Relaxed structures from a DFT study of these cases, among others:
- the reaction Ga(acac)2* + F* + Hacac(g) → Ga(acac)3* + HF(g) at the added Ga atom (originally bonded to 6 F) on GaF3(01-12) with one added GaF3 unit
- the reaction Ga(acac)3* → Ga(acac)3(g) at the added Ga atom (originally bonded to 6 F) on GaF3(01-12) with one added GaF3 unit
- the reaction Ga* + 3 F* → GaF3(g) at the added Ga atom (originally bonded to 6 F) on GaF3(01-12) with one added GaF3 unit
- the reaction Ga* + 3 F* + 3 Hacac(g) → Ga(acac)3(g) + 3 HF(g) at the added Ga atom (originally bonded to 6 F) on GaF3(01-12) with one added GaF3 unit
- the etch reaction GaF3(s) + 3 Hacac(g) → Ga(acac)3(g) + 3 HF(g) of bulk GaF3 (R-3c)
- the reaction Ga(acac)2* + F* + Sn(acac)2(g) → Ga(acac)3* + SnF(acac)(g) at the added Ga atom (originally bonded to 6 F) on GaF3(01-12) with one added GaF3 unit
- the reaction Ga* + 3 F* + 3 Sn(acac)2(g) → Ga(acac)3(g) + 3 SnF(acac)(g) at the added Ga atom (originally bonded to 6 F) on GaF3(01-12) with one added GaF3 unit
- the added Ga atom (originally bonded to 6 F) carrying 2 acac (the surface has 2 F fewer) on GaF3(01-12) with one added GaF3 unit

They can include metastable forms and reference structures, such as a clean host or a free molecule. Learned potentials proposed many of the starting structures, and made any amorphous part.

A slab (C15F144Ga49H21O6), relaxed in r2SCAN+rVV10 with the first 56 atoms held:
235
Lattice="14.2072 0 0 0.9766 14.1736 0 0 0 32.5" pbc="T T F"
F 6.819 0.623 6
F 13.922 0.623 6
F 3.511 4.167 6.001
F 10.614 4.166 6
F 7.306 7.71 6
F 14.411 7.71 6.001
F 3.999 11.253 6.001
F 11.103 11.253 6
F 2.131 0.551 7.268
F 9.235 0.551 7.268
F 4.355 1.89 7.332
F 11.459 1.89 7.331
F 5.927 4.095 7.269
F 13.031 4.095 7.268
F 1.047 5.433 7.332
F 8.151 5.433 7.331
F 2.62 7.638 7.269
F 9.723 7.638 7.268
F 4.843 8.977 7.332
F 11.947 8.977 7.331
F 6.415 11.182 7.269
F 13.519 11.181 7.269
F 1.536 12.52 7.332
F 8.639 12.52 7.331
Ga 0.254 0.226 7.605
Ga 7.357 0.226 7.605
Ga 4.05 3.77 7.606
Ga 11.153 3.77 7.605
Ga 0.742 7.313 7.606
Ga 7.846 7.313 7.605
Ga 4.538 10.857 7.606
Ga 11.642 10.857 7.605
Ga 3.792 0.278 8.02
Ga 10.896 0.278 8.02
Ga 0.484 3.821 8.02
Ga 7.588 3.821 8.02
Ga 4.28 7.365 8.02
Ga 11.384 7.365 8.02
Ga 0.973 10.908 8.02
Ga 8.076 10.908 8.02
F 7.137 2.047 8.249
F 14.241 2.047 8.249
F 2.252 3.317 8.225
F 9.355 3.317 8.225
F 3.829 5.591 8.25
F 10.933 5.591 8.249
F 6.048 6.86 8.226
F 13.151 6.86 8.225
F 7.626 9.134 8.249
F 14.729 9.134 8.25
F 2.74 10.403 8.226
F 9.844 10.403 8.225
F 4.318 12.678 8.249
F 11.421 12.678 8.249
F 6.536 13.947 8.225
F 13.639 13.947 8.225
F 4.577 3.44 9.462
F 11.67 3.443 9.462
F 1.225 7.023 9.514
F 8.376 6.99 9.462
F 5.07 10.537 9.462
F 12.152 10.542 9.475
F 1.757 14.067 9.458
F 8.857 14.076 9.466
F 3.415 0.879 9.71
F 10.516 0.874 9.711
F 7.214 4.423 9.71
F 14.312 4.413 9.706
F 3.928 7.969 9.71
F 11.038 7.964 9.718
F 7.704 11.517 9.709
F 14.784 11.518 9.696
F 2.465 4.41 10.847
F 2.953 11.52 10.816
F 5.769 0.886 10.859
F 12.869 0.88 10.852
F 1.014 2.225 10.856
F 8.115 2.244 10.875
F 9.564 4.426 10.856
F 4.84 5.777 10.864
F 11.917 5.784 10.883
F 6.271 7.98 10.853
F 1.5 9.313 10.912
F 8.61 9.339 10.868
F 10.05 11.527 10.872
F 5.298 12.876 10.877
F 12.394 12.872 10.895
F 13.377 7.981 10.958
Ga 0.468 0.458 11.205
Ga 7.573 0.469 11.215
Ga 4.269 4.016 11.209
Ga 11.371 4.011 11.213
Ga 8.069 7.558 11.212
Ga 4.747 11.096 11.212
Ga 11.851 11.093 11.237
Ga 0.974 7.537 11.338
Ga 1.202 11.095 11.432
Ga 4.024 0.475 11.476
Ga 11.127 0.475 11.478
Ga 0.719 3.998 11.466
Ga 7.822 4.021 11.477
Ga 4.531 7.555 11.483
Ga 11.627 7.56 11.497
Ga 8.306 11.107 11.476
F 2.217 0.055 11.834
F 9.317 0.061 11.84
F 3.741 2.301 11.84
F 10.831 2.301 11.839
F 6.015 3.594 11.83
F 13.112 3.567 11.812
F 0.413 5.799 11.847
F 7.536 5.848 11.841
F 2.75 7.081 11.806
F 9.811 7.14 11.824
F 4.228 9.39 11.834
F 6.498 10.694 11.829
F 13.605 10.682 11.821
F 0.915 12.927 11.82
F 8.016 12.938 11.845
F 11.309 9.39 11.852
F 0.091 1.081 12.98
F 7.198 1.108 12.989
F 10.983 4.64 12.982
F 3.895 4.65 12.981
F 7.718 8.207 12.978
F 11.474 11.72 13.012
F 4.377 11.752 12.982
F 0.722 8.055 13.133
F 4.566 0.138 13.238
F 11.671 0.151 13.238
F 1.268 3.6 13.206
F 8.353 3.668 13.235
F 5.102 7.215 13.223
F 1.817 10.808 13.153
F 8.837 10.776 13.241
F 12.117 7.219 13.261
F 13.842 11.725 14.341
F 13.364 4.566 14.375
F 1.55 5.903 14.408
F 3.044 8.155 14.389
F 2.478 1.011 14.473
F 9.581 1.037 14.473
F 4.842 2.45 14.481
F 11.966 2.446 14.498
F 6.271 4.557 14.464
F 8.663 5.976 14.468
F 10.069 8.113 14.502
F 5.34 9.561 14.459
F 12.423 9.55 14.543
F 6.744 11.683 14.453
F 2.029 13.065 14.501
F 9.128 13.081 14.515
Ga 0.669 0.694 14.665
Ga 7.775 0.709 14.672
Ga 4.459 4.257 14.67
Ga 11.574 4.252 14.667
Ga 8.269 7.78 14.668
Ga 4.934 11.337 14.673
Ga 12.062 11.342 14.713
Ga 0.958 4.228 15.027
Ga 1.278 7.713 14.987
Ga 1.42 11.287 14.954
Ga 4.282 0.688 15.083
Ga 11.39 0.692 15.088
Ga 8.078 4.228 15.087
Ga 4.752 7.784 15.089
Ga 11.89 7.759 15.124
Ga 8.534 11.306 15.088
F 0.904 9.545 15.222
F 6.631 7.313 15.333
F 13.242 0.244 15.393
F 6.131 0.259 15.384
F 0.513 2.364 15.399
F 7.619 2.373 15.447
F 2.825 3.79 15.391
F 9.929 3.773 15.361
F 4.33 5.923 15.446
F 13.682 7.29 15.365
F 8.092 9.46 15.43
F 3.268 10.921 15.383
F 10.393 10.915 15.403
F 4.801 13.013 15.444
F 11.891 13.032 15.423
F 11.407 5.894 15.467
F 0.902 11.849 16.574
F 3.955 1.248 16.712
F 11.054 1.232 16.719
F 0.496 4.641 16.665
F 7.741 4.773 16.708
O 1.995 7.423 16.66
F 11.492 8.284 16.746
F 4.652 8.392 16.726
F 8.148 11.84 16.71
H 2.81 5.14 17.579
H 4.653 10.428 17.685
H 10.278 12.098 17.693
C 1.628 6.908 17.787
H 10.981 13.714 17.82
H 14.108 1.527 17.918
O 14.495 9.535 17.893
H 1.691 1.655 18.003
O 12.835 11.779 18.047
H 5.399 12.04 18.017
H 3.933 13.868 18.055
C 2.569 5.888 18.333
C 4.662 11.305 18.339
C 3.075 13.248 18.273
C 0.801 1.211 18.448
C 3.28 11.873 18.431
C 10.741 12.806 18.38
C 0.509 7.281 18.518
C 14.057 8.519 18.529
Ga 14.686 11.369 18.521
C 1.849 13.887 18.487
H 3.496 6.413 18.584
O 2.362 11.019 18.683
O 14.958 13.29 18.748
C 12.013 12.243 18.915
H 12.202 9.439 19.053
H 2.179 5.404 19.225
H 10.034 13.048 19.17
H 14.397 6.578 19.277
H 4.955 10.927 19.322
H 12.297 7.708 19.434
C 12.851 8.645 19.414
H 0.703 1.584 19.472
C 12.227 12.238 20.301
H 13.167 8.884 20.432
O 14.32 11.118 20.385
H 11.45 12.671 20.914
C 13.316 11.67 20.959
C 13.357 11.641 22.454
H 13.379 10.602 22.791
H 14.286 12.102 22.794
H 12.506 12.147 22.904

A slab (C15F144Ga49H21O6), relaxed in r2SCAN+rVV10 with the first 56 atoms held:
235
Lattice="14.2072 0 0 0.9766 14.1736 0 0 0 32.5" pbc="T T F"
F 6.819 0.623 6
F 13.922 0.623 6
F 3.511 4.167 6.001
F 10.614 4.166 6
F 7.306 7.71 6
F 14.411 7.71 6.001
F 3.999 11.253 6.001
F 11.103 11.253 6
F 2.131 0.551 7.268
F 9.235 0.551 7.268
F 4.355 1.89 7.332
F 11.459 1.89 7.331
F 5.927 4.095 7.269
F 13.031 4.095 7.268
F 1.047 5.433 7.332
F 8.151 5.433 7.331
F 2.62 7.638 7.269
F 9.723 7.638 7.268
F 4.843 8.977 7.332
F 11.947 8.977 7.331
F 6.415 11.182 7.269
F 13.519 11.181 7.269
F 1.536 12.52 7.332
F 8.639 12.52 7.331
Ga 0.254 0.226 7.605
Ga 7.357 0.226 7.605
Ga 4.05 3.77 7.606
Ga 11.153 3.77 7.605
Ga 0.742 7.313 7.606
Ga 7.846 7.313 7.605
Ga 4.538 10.857 7.606
Ga 11.642 10.857 7.605
Ga 3.792 0.278 8.02
Ga 10.896 0.278 8.02
Ga 0.484 3.821 8.02
Ga 7.588 3.821 8.02
Ga 4.28 7.365 8.02
Ga 11.384 7.365 8.02
Ga 0.973 10.908 8.02
Ga 8.076 10.908 8.02
F 7.137 2.047 8.249
F 14.241 2.047 8.249
F 2.252 3.317 8.225
F 9.355 3.317 8.225
F 3.829 5.591 8.25
F 10.933 5.591 8.249
F 6.048 6.86 8.226
F 13.151 6.86 8.225
F 7.626 9.134 8.249
F 14.729 9.134 8.25
F 2.74 10.403 8.226
F 9.844 10.403 8.225
F 4.318 12.678 8.249
F 11.421 12.678 8.249
F 6.536 13.947 8.225
F 13.639 13.947 8.225
F 4.572 3.44 9.462
F 11.678 3.447 9.465
F 1.258 6.985 9.466
F 8.373 6.983 9.461
F 12.172 10.53 9.457
F 5.02 10.576 9.521
F 1.751 14.082 9.468
F 8.863 14.079 9.461
F 3.417 0.858 9.718
F 10.521 0.891 9.705
F 7.215 4.424 9.71
F 14.314 4.418 9.711
F 3.907 7.947 9.714
F 11.012 7.97 9.709
F 7.71 11.517 9.705
F 14.809 11.534 9.697
F 5.768 0.884 10.849
F 10.06 11.521 10.835
F 12.871 0.898 10.858
F 1.009 2.246 10.88
F 8.12 2.246 10.869
F 2.458 4.427 10.859
F 9.568 4.43 10.858
F 4.812 5.772 10.869
F 11.914 5.791 10.873
F 6.26 7.957 10.86
F 13.363 7.973 10.866
F 1.492 9.328 10.852
F 8.63 9.321 10.855
F 2.966 11.538 10.931
F 12.403 12.883 10.858
F 5.299 12.861 10.954
Ga 0.468 0.469 11.22
Ga 7.568 0.467 11.21
Ga 4.265 4.003 11.212
Ga 11.371 4.015 11.213
Ga 0.964 7.552 11.219
Ga 8.065 7.557 11.208
Ga 11.857 11.104 11.2
Ga 1.207 11.11 11.443
Ga 4.762 11.087 11.352
Ga 4.026 0.466 11.491
Ga 11.128 0.479 11.469
Ga 0.718 4.018 11.482
Ga 7.823 4.016 11.476
Ga 4.517 7.544 11.486
Ga 11.62 7.567 11.475
Ga 8.318 11.098 11.465
F 2.208 0.067 11.848
F 9.323 0.062 11.822
F 3.729 2.301 11.83
F 10.839 2.307 11.844
F 6.016 3.595 11.829
F 13.114 3.603 11.836
F 0.42 5.841 11.841
F 7.541 5.845 11.841
F 2.702 7.122 11.83
F 9.814 7.142 11.83
F 4.197 9.351 11.846
F 11.331 9.396 11.839
F 6.541 10.628 11.814
F 13.602 10.689 11.803
F 0.896 12.938 11.832
F 8.028 12.93 11.832
F 0.084 1.116 12.991
F 7.202 1.125 12.973
F 3.886 4.626 12.984
F 11.002 4.659 12.985
F 0.6 8.164 12.996
F 7.697 8.195 12.979
F 11.492 11.759 12.963
F 11.675 0.135 13.229
F 4.583 0.184 13.239
F 1.243 3.677 13.247
F 8.374 3.681 13.233
F 5.035 7.15 13.235
F 12.159 7.222 13.235
F 1.733 10.731 13.174
F 8.902 10.752 13.203
F 4.511 11.615 13.155
F 9.586 1.042 14.431
F 6.285 4.565 14.444
F 5.298 9.434 14.389
F 6.82 11.664 14.421
F 13.864 11.687 14.394
F 2.009 13.078 14.43
F 9.171 13.093 14.405
F 2.467 1.056 14.477
F 4.867 2.442 14.504
F 11.962 2.45 14.477
F 13.376 4.575 14.487
F 1.53 5.979 14.514
F 8.663 5.992 14.482
F 2.948 8.105 14.524
F 10.078 8.115 14.452
F 12.45 9.535 14.475
Ga 12.068 11.34 14.642
Ga 0.675 0.7 14.668
Ga 7.778 0.701 14.653
Ga 4.475 4.232 14.668
Ga 11.571 4.251 14.67
Ga 1.154 7.788 14.704
Ga 8.269 7.797 14.663
Ga 5.044 11.232 15.016
Ga 1.469 11.295 14.984
Ga 8.565 11.342 15.039
Ga 4.279 0.666 15.101
Ga 11.377 0.686 15.069
Ga 0.975 4.215 15.107
Ga 8.076 4.227 15.085
Ga 4.789 7.766 15.093
Ga 11.867 7.775 15.081
F 0.881 9.505 15.338
F 3.218 10.822 15.311
F 10.436 10.881 15.339
F 6.155 0.244 15.382
F 13.233 0.27 15.393
F 7.637 2.372 15.431
F 2.824 3.783 15.377
F 9.936 3.797 15.379
F 4.324 5.889 15.43
F 11.412 5.924 15.44
F 6.654 7.329 15.391
F 13.709 7.322 15.384
F 8.154 9.477 15.422
F 11.92 13.007 15.437
F 4.758 13.057 15.379
F 0.504 2.368 15.455
F 0.989 12.001 16.567
F 3.955 1.251 16.719
F 10.984 1.264 16.673
F 0.621 4.735 16.739
F 7.735 4.768 16.707
F 11.533 8.326 16.708
O 5.637 10.634 16.664
F 8.413 11.967 16.672
F 4.435 8.125 16.767
H 2.329 7.506 17.106
H 0.604 7.578 17.625
H 7.833 9.842 17.789
C 6.036 11.008 17.825
O 3.371 12.252 17.803
O 1.924 9.918 17.867
H 13.7 1.808 18.016
C 1.646 7.591 17.958
H 11.71 10.337 17.974
H 10.829 11.855 18.333
C 7.012 10.073 18.463
Ga 1.629 11.727 18.494
C 5.598 12.124 18.537
C 4.332 12.716 18.514
H 1.804 6.728 18.601
C 1.907 8.904 18.634
C 11.644 11.201 18.641
H 12.073 13.845 18.596
H 6.47 9.141 18.656
C 12.962 11.909 18.699
C 13.005 13.307 18.676
H 12.131 1.752 18.843
O 13.989 11.155 18.791
O 1.156 13.561 18.797
C 14.178 14.055 18.767
H 2.628 0.497 18.857
C 13.148 1.373 18.853
H 6.252 12.448 19.335
H 7.397 10.464 19.402
C 4.074 13.872 19.43
H 11.416 10.799 19.633
H 13.662 1.689 19.764
H 4.017 0.064 19.881
C 2.095 8.956 20.021
H 3.372 13.577 20.212
O 2.234 11.32 20.272
H 2.112 8.021 20.561
C 2.284 10.13 20.75
C 2.576 10.063 22.216
H 3.527 10.563 22.41
H 2.619 9.043 22.587
H 1.81 10.621 22.759

A slab (C15F144Ga49H21O6), relaxed in r2SCAN+rVV10 with the first 56 atoms held:
235
Lattice="14.2072 0 0 0.9766 14.1736 0 0 0 32.5" pbc="T T F"
F 6.819 0.623 6
F 13.922 0.623 6
F 3.511 4.167 6.001
F 10.614 4.166 6
F 7.306 7.71 6
F 14.411 7.71 6.001
F 3.999 11.253 6.001
F 11.103 11.253 6
F 2.131 0.551 7.268
F 9.235 0.551 7.268
F 4.355 1.89 7.332
F 11.459 1.89 7.331
F 5.927 4.095 7.269
F 13.031 4.095 7.268
F 1.047 5.433 7.332
F 8.151 5.433 7.331
F 2.62 7.638 7.269
F 9.723 7.638 7.268
F 4.843 8.977 7.332
F 11.947 8.977 7.331
F 6.415 11.182 7.269
F 13.519 11.181 7.269
F 1.536 12.52 7.332
F 8.639 12.52 7.331
Ga 0.254 0.226 7.605
Ga 7.357 0.226 7.605
Ga 4.05 3.77 7.606
Ga 11.153 3.77 7.605
Ga 0.742 7.313 7.606
Ga 7.846 7.313 7.605
Ga 4.538 10.857 7.606
Ga 11.642 10.857 7.605
Ga 3.792 0.278 8.02
Ga 10.896 0.278 8.02
Ga 0.484 3.821 8.02
Ga 7.588 3.821 8.02
Ga 4.28 7.365 8.02
Ga 11.384 7.365 8.02
Ga 0.973 10.908 8.02
Ga 8.076 10.908 8.02
F 7.137 2.047 8.249
F 14.241 2.047 8.249
F 2.252 3.317 8.225
F 9.355 3.317 8.225
F 3.829 5.591 8.25
F 10.933 5.591 8.249
F 6.048 6.86 8.226
F 13.151 6.86 8.225
F 7.626 9.134 8.249
F 14.729 9.134 8.25
F 2.74 10.403 8.226
F 9.844 10.403 8.225
F 4.318 12.678 8.249
F 11.421 12.678 8.249
F 6.536 13.947 8.225
F 13.639 13.947 8.225
F 4.572 3.439 9.462
F 11.678 3.447 9.465
F 1.258 6.986 9.466
F 8.373 6.983 9.461
F 12.173 10.53 9.457
F 5.02 10.576 9.521
F 1.751 14.081 9.467
F 8.863 14.079 9.461
F 3.418 0.858 9.718
F 10.521 0.891 9.706
F 7.215 4.424 9.71
F 14.314 4.419 9.711
F 3.907 7.948 9.713
F 11.013 7.97 9.709
F 7.71 11.518 9.705
F 14.81 11.533 9.699
F 5.768 0.884 10.849
F 10.061 11.521 10.836
F 12.871 0.898 10.857
F 1.01 2.246 10.878
F 8.12 2.245 10.869
F 2.458 4.427 10.858
F 9.568 4.43 10.858
F 4.812 5.772 10.868
F 11.914 5.791 10.873
F 6.261 7.957 10.861
F 13.364 7.974 10.866
F 1.492 9.328 10.854
F 8.63 9.321 10.855
F 2.966 11.538 10.933
F 12.403 12.884 10.859
F 5.298 12.861 10.954
Ga 0.468 0.469 11.219
Ga 7.568 0.467 11.21
Ga 4.265 4.003 11.211
Ga 11.371 4.015 11.213
Ga 0.965 7.553 11.221
Ga 8.066 7.557 11.208
Ga 11.857 11.104 11.2
Ga 1.208 11.111 11.445
Ga 4.762 11.087 11.353
Ga 4.026 0.466 11.49
Ga 11.129 0.48 11.47
Ga 0.718 4.019 11.48
Ga 7.823 4.016 11.476
Ga 4.517 7.544 11.485
Ga 11.62 7.567 11.475
Ga 8.318 11.098 11.465
F 2.208 0.068 11.848
F 9.323 0.063 11.824
F 3.729 2.301 11.83
F 10.84 2.307 11.844
F 6.016 3.595 11.829
F 13.114 3.603 11.836
F 0.42 5.841 11.84
F 7.542 5.845 11.841
F 2.703 7.122 11.829
F 9.815 7.142 11.83
F 4.198 9.351 11.847
F 11.331 9.396 11.84
F 6.541 10.628 11.814
F 13.602 10.689 11.804
F 0.896 12.939 11.832
F 8.028 12.93 11.832
F 0.083 1.117 12.988
F 7.203 1.124 12.974
F 3.886 4.627 12.983
F 11.002 4.659 12.985
F 0.6 8.164 12.997
F 7.698 8.195 12.979
F 11.493 11.759 12.964
F 11.674 0.137 13.23
F 4.584 0.183 13.239
F 1.244 3.676 13.245
F 8.375 3.68 13.232
F 5.037 7.149 13.234
F 12.161 7.222 13.234
F 1.731 10.736 13.178
F 8.902 10.752 13.203
F 4.511 11.615 13.156
F 9.586 1.042 14.439
F 6.285 4.566 14.441
F 5.3 9.434 14.388
F 6.819 11.663 14.422
F 13.865 11.689 14.4
F 2.01 13.079 14.439
F 9.171 13.093 14.405
F 2.469 1.058 14.47
F 4.868 2.441 14.503
F 11.962 2.45 14.48
F 13.376 4.575 14.486
F 1.532 5.978 14.51
F 8.665 5.991 14.482
F 2.95 8.105 14.519
F 10.08 8.115 14.451
F 12.451 9.536 14.472
Ga 12.068 11.34 14.642
Ga 0.677 0.703 14.664
Ga 7.778 0.701 14.654
Ga 4.476 4.232 14.666
Ga 11.571 4.251 14.67
Ga 1.157 7.788 14.706
Ga 8.271 7.796 14.663
Ga 5.044 11.231 15.017
Ga 1.468 11.296 14.991
Ga 8.565 11.341 15.038
Ga 4.279 0.665 15.099
Ga 11.379 0.685 15.073
Ga 0.976 4.217 15.104
Ga 8.076 4.227 15.083
Ga 4.792 7.765 15.09
Ga 11.869 7.775 15.079
F 0.88 9.505 15.338
F 3.217 10.822 15.313
F 10.437 10.88 15.339
F 6.154 0.243 15.382
F 13.236 0.27 15.39
F 7.636 2.372 15.43
F 2.825 3.783 15.375
F 9.936 3.797 15.379
F 4.325 5.889 15.429
F 11.413 5.925 15.44
F 6.655 7.329 15.39
F 13.71 7.322 15.383
F 8.155 9.476 15.423
F 11.918 13.007 15.436
F 4.756 13.057 15.379
F 0.506 2.369 15.453
F 0.989 11.989 16.581
F 3.952 1.251 16.717
F 10.994 1.258 16.681
F 0.625 4.738 16.737
F 7.732 4.768 16.705
F 11.533 8.327 16.706
O 5.637 10.632 16.665
F 8.412 11.965 16.672
F 4.437 8.124 16.764
H 2.328 7.491 17.07
H 0.615 7.54 17.635
H 7.834 9.849 17.797
C 6.034 11.009 17.825
O 3.364 12.238 17.81
C 1.666 7.562 17.94
O 1.926 9.893 17.863
H 13.671 1.756 18.031
H 11.714 10.285 17.985
H 10.83 11.8 18.347
C 7.008 10.076 18.468
Ga 1.63 11.693 18.509
C 5.595 12.129 18.533
C 4.327 12.713 18.512
H 1.851 6.695 18.569
C 1.932 8.871 18.621
H 12.067 13.794 18.598
H 6.467 9.143 18.657
C 11.646 11.147 18.653
C 12.962 11.86 18.713
C 13 13.258 18.688
H 2.614 0.494 18.843
O 13.992 11.11 18.809
C 14.169 14.008 18.799
C 13.135 1.326 18.881
H 12.116 1.702 18.881
O 1.147 13.516 18.851
H 6.251 12.459 19.327
H 7.388 10.466 19.409
C 4.069 13.876 19.419
H 11.419 10.744 19.644
H 13.662 1.65 19.781
H 4.013 0.077 19.859
C 2.143 8.911 20.005
H 3.373 13.586 20.209
O 2.255 11.273 20.278
H 2.182 7.971 20.535
C 2.329 10.079 20.743
C 2.629 10.001 22.207
H 3.527 10.584 22.418
H 2.765 8.979 22.551
H 1.81 10.465 22.762

A slab (C15F144Ga49H21O6), relaxed in r2SCAN+rVV10 with the first 56 atoms held:
235
Lattice="14.2072 0 0 0.9766 14.1736 0 0 0 32.5" pbc="T T F"
F 6.819 0.623 6
F 13.922 0.623 6
F 3.511 4.167 6.001
F 10.614 4.166 6
F 7.306 7.71 6
F 14.411 7.71 6.001
F 3.999 11.253 6.001
F 11.103 11.253 6
F 2.131 0.551 7.268
F 9.235 0.551 7.268
F 4.355 1.89 7.332
F 11.459 1.89 7.331
F 5.927 4.095 7.269
F 13.031 4.095 7.268
F 1.047 5.433 7.332
F 8.151 5.433 7.331
F 2.62 7.638 7.269
F 9.723 7.638 7.268
F 4.843 8.977 7.332
F 11.947 8.977 7.331
F 6.415 11.182 7.269
F 13.519 11.181 7.269
F 1.536 12.52 7.332
F 8.639 12.52 7.331
Ga 0.254 0.226 7.605
Ga 7.357 0.226 7.605
Ga 4.05 3.77 7.606
Ga 11.153 3.77 7.605
Ga 0.742 7.313 7.606
Ga 7.846 7.313 7.605
Ga 4.538 10.857 7.606
Ga 11.642 10.857 7.605
Ga 3.792 0.278 8.02
Ga 10.896 0.278 8.02
Ga 0.484 3.821 8.02
Ga 7.588 3.821 8.02
Ga 4.28 7.365 8.02
Ga 11.384 7.365 8.02
Ga 0.973 10.908 8.02
Ga 8.076 10.908 8.02
F 7.137 2.047 8.249
F 14.241 2.047 8.249
F 2.252 3.317 8.225
F 9.355 3.317 8.225
F 3.829 5.591 8.25
F 10.933 5.591 8.249
F 6.048 6.86 8.226
F 13.151 6.86 8.225
F 7.626 9.134 8.249
F 14.729 9.134 8.25
F 2.74 10.403 8.226
F 9.844 10.403 8.225
F 4.318 12.678 8.249
F 11.421 12.678 8.249
F 6.536 13.947 8.225
F 13.639 13.947 8.225
F 4.575 3.444 9.46
F 11.675 3.44 9.46
F 1.265 6.969 9.454
F 8.374 6.981 9.457
F 5.036 10.567 9.512
F 12.126 10.568 9.514
F 1.724 14.109 9.502
F 8.867 14.08 9.461
F 3.428 0.867 9.713
F 10.536 0.873 9.716
F 7.205 4.432 9.705
F 14.306 4.414 9.71
F 3.899 7.959 9.709
F 11.003 7.969 9.706
F 7.728 11.53 9.703
F 14.783 11.566 9.669
F 5.773 0.895 10.839
F 2.454 4.434 10.844
F 9.557 4.436 10.845
F 6.256 7.959 10.848
F 13.359 7.964 10.847
F 1.504 9.31 10.778
F 12.879 0.894 10.93
F 1.005 2.242 10.917
F 8.113 2.255 10.859
F 4.802 5.783 10.867
F 11.908 5.784 10.857
F 8.631 9.325 10.85
F 2.981 11.528 10.884
F 10.08 11.535 10.94
F 5.32 12.857 10.937
F 12.398 12.866 10.949
Ga 7.567 0.473 11.206
Ga 4.255 4.006 11.206
Ga 11.36 4.01 11.203
Ga 0.959 7.553 11.197
Ga 8.064 7.561 11.197
Ga 0.477 0.463 11.303
Ga 4.773 11.094 11.336
Ga 11.872 11.091 11.334
Ga 1.214 11.097 11.362
Ga 4.034 0.466 11.484
Ga 11.124 0.477 11.486
Ga 0.711 4.019 11.476
Ga 7.815 4.023 11.469
Ga 4.512 7.552 11.471
Ga 11.616 7.553 11.462
Ga 8.321 11.108 11.456
F 2.239 0.022 11.822
F 9.309 0.078 11.837
F 3.731 2.304 11.825
F 10.82 2.315 11.838
F 6.008 3.611 11.83
F 13.102 3.614 11.839
F 0.418 5.854 11.826
F 7.533 5.852 11.836
F 2.696 7.146 11.835
F 9.807 7.131 11.822
F 6.547 10.629 11.811
F 13.647 10.625 11.778
F 0.908 12.894 11.834
F 8.016 12.938 11.835
F 4.217 9.357 11.856
F 11.325 9.355 11.871
F 7.214 1.149 12.967
F 3.883 4.654 12.974
F 10.97 4.667 12.967
F 0.575 8.197 12.977
F 7.674 8.2 12.966
F 0.186 1.058 13.088
F 1.793 10.606 13.057
F 4.525 11.602 13.149
F 4.624 0.162 13.216
F 11.619 0.156 13.243
F 1.264 3.734 13.227
F 8.353 3.691 13.233
F 5.037 7.181 13.236
F 12.18 7.177 13.22
F 8.873 10.739 13.2
F 11.624 11.61 13.155
F 13.91 11.652 14.339
F 2.05 13.054 14.279
F 2.537 1.144 14.352
F 4.888 2.46 14.434
F 13.355 4.636 14.433
F 10.073 8.108 14.388
F 9.167 13.102 14.382
F 11.949 2.459 14.48
F 6.27 4.599 14.473
F 1.525 6.019 14.48
F 8.654 5.996 14.481
F 2.94 8.126 14.507
F 5.341 9.447 14.521
F 12.482 9.467 14.525
F 6.794 11.635 14.474
Ga 7.762 0.716 14.649
F 9.572 1.069 14.556
Ga 11.562 4.247 14.636
Ga 8.267 7.798 14.636
Ga 4.457 4.224 14.652
Ga 1.136 7.816 14.668
Ga 1.513 11.336 14.739
Ga 0.777 0.697 14.861
Ga 11.855 7.74 15.035
Ga 5.038 11.251 15.026
Ga 12.186 11.268 14.984
Ga 8.591 11.354 14.989
Ga 4.256 0.7 15.06
Ga 11.398 0.688 15.082
Ga 8.063 4.231 15.086
Ga 0.949 4.258 15.077
Ga 4.762 7.731 15.078
F 3.204 10.842 15.241
F 13.211 0.203 15.287
F 10.403 10.839 15.338
F 6.146 0.233 15.351
F 7.593 2.392 15.431
F 0.415 2.48 15.374
F 2.807 3.804 15.375
F 9.925 3.799 15.366
F 4.301 5.889 15.424
F 11.406 5.905 15.435
F 6.649 7.339 15.396
F 13.726 7.366 15.436
F 0.971 9.541 15.384
F 8.159 9.474 15.411
F 11.873 13.046 15.449
F 4.743 13.076 15.37
F 1.034 11.928 16.44
O 1.48 0.289 16.567
F 8.317 11.989 16.616
F 11.154 1.228 16.744
F 4.106 1.332 16.691
F 7.76 4.787 16.716
F 0.601 4.85 16.698
F 4.404 8.137 16.748
F 11.4 8.193 16.676
O 5.13 10.965 16.906
O 12.832 10.928 16.959
H 6.849 8.829 17.445
H 10.677 12.259 17.484
H 7.555 10.432 17.703
H 9.914 10.687 17.684
C 2.043 14.029 17.68
H 13.43 0.94 17.755
C 5.449 10.303 17.943
C 12.008 10.635 17.946
Ga 14.87 10.845 17.889
O 2.505 10.537 18.012
H 3.695 12.726 17.986
C 13.939 0.058 18.13
O 14.423 9.052 18.134
C 6.816 9.724 18.07
C 10.706 11.337 18.056
H 13.427 6.674 18.386
C 3.101 13.449 18.547
C 13.328 8.735 18.738
H 2.797 0.107 18.784
C 12.276 9.637 18.873
C 14.166 13.384 18.899
C 4.57 10.096 19.029
C 3.19 10.172 19.042
H 7.03 9.427 19.093
H 10.486 11.536 19.106
H 12.046 13.263 19.057
C 13.262 7.341 19.238
O 14.482 12.119 19.165
H 11.715 0.715 19.3
H 2.707 13.019 19.464
C 12.872 13.833 19.482
H 11.474 9.389 19.554
H 12.304 7.115 19.697
H 14.076 7.152 19.941
H 5.021 9.678 19.918
H 1.928 8.825 20.084
C 2.447 9.767 20.28
H 1.693 10.519 20.531
H 12.885 13.629 20.556
H 3.111 9.631 21.13
